Relaxed crystal structures

LaGe3 (R-3m), relaxed in r2SCAN:
{"group": "R-3m", "cell": {"a": 6.424, "c": 22.117}, "sites": [["La", "3a", 0, 0, 0], ["La", "6c", 0, 0, 0.2168], ["Ge", "9e", 0.5, 0, 0], ["Ge", "18h", 0.4695, 0.5305, 0.2242]]}

AcGe3 (R-3m), relaxed in r2SCAN:
{"group": "R-3m", "cell": {"a": 6.606, "c": 22.595}, "sites": [["Ac", "3a", 0, 0, 0], ["Ac", "6c", 0, 0, 0.2161], ["Ge", "9e", 0.5, 0, 0], ["Ge", "18h", 0.4647, 0.5353, 0.2246]]}

AcSn3 (Pm-3m), relaxed in r2SCAN:
{"group": "Pm-3m", "cell": {"a": 4.914}, "sites": [["Ac", "1a", 0, 0, 0], ["Sn", "3c", 0, 0.5, 0.5]]}

AcSn3 (P63/mmc), relaxed in r2SCAN:
{"group": "P6_3/mmc", "cell": {"a": 7.019, "c": 5.637}, "sites": [["Ac", "2c", "1/3", "2/3", 0.25], ["Sn", "6h", 0.8534, 0.7068, 0.25]]}

AcGe3 (P63/mmc), relaxed in r2SCAN:
{"group": "P6_3/mmc", "cell": {"a": 6.627, "c": 4.967}, "sites": [["Ac", "2c", "1/3", "2/3", 0.25], ["Ge", "6h", 0.8656, 0.7312, 0.25]]}

AcSn3 (R-3m), relaxed in r2SCAN:
{"group": "R-3m", "cell": {"a": 7.05, "c": 24.972}, "sites": [["Ac", "3a", 0, 0, 0], ["Ac", "6c", 0, 0, 0.2186], ["Sn", "9e", 0.5, 0, 0], ["Sn", "18h", 0.478, 0.522, 0.2236]]}

AcSn3 (I4/mmm), relaxed in r2SCAN:
{"group": "I4/mmm", "cell": {"a": 8.698, "c": 12.778}, "sites": [["Ac", "4e", 0, 0, 0.1677], ["Ac", "4d", 0, 0.5, 0.25], ["Sn", "8i", 0.3242, 0, 0], ["Sn", "16m", 0.315, 0.315, 0.1181]]}

AcGe3 (I4/mmm), relaxed in r2SCAN:
{"group": "I4/mmm", "cell": {"a": 7.844, "c": 12.156}, "sites": [["Ac", "4e", 0, 0, 0.1729], ["Ac", "4d", 0, 0.5, 0.25], ["Ge", "8i", 0.3335, 0, 0], ["Ge", "16m", 0.3187, 0.3187, 0.1037]]}

AcSi3 (R-3m), relaxed in r2SCAN:
{"group": "R-3m", "cell": {"a": 6.566, "c": 20.8}, "sites": [["Ac", "3a", 0, 0, 0], ["Ac", "6c", 0, 0, 0.2131], ["Si", "9e", 0.5, 0, 0], ["Si", "18h", 0.4574, 0.5426, 0.2246]]}
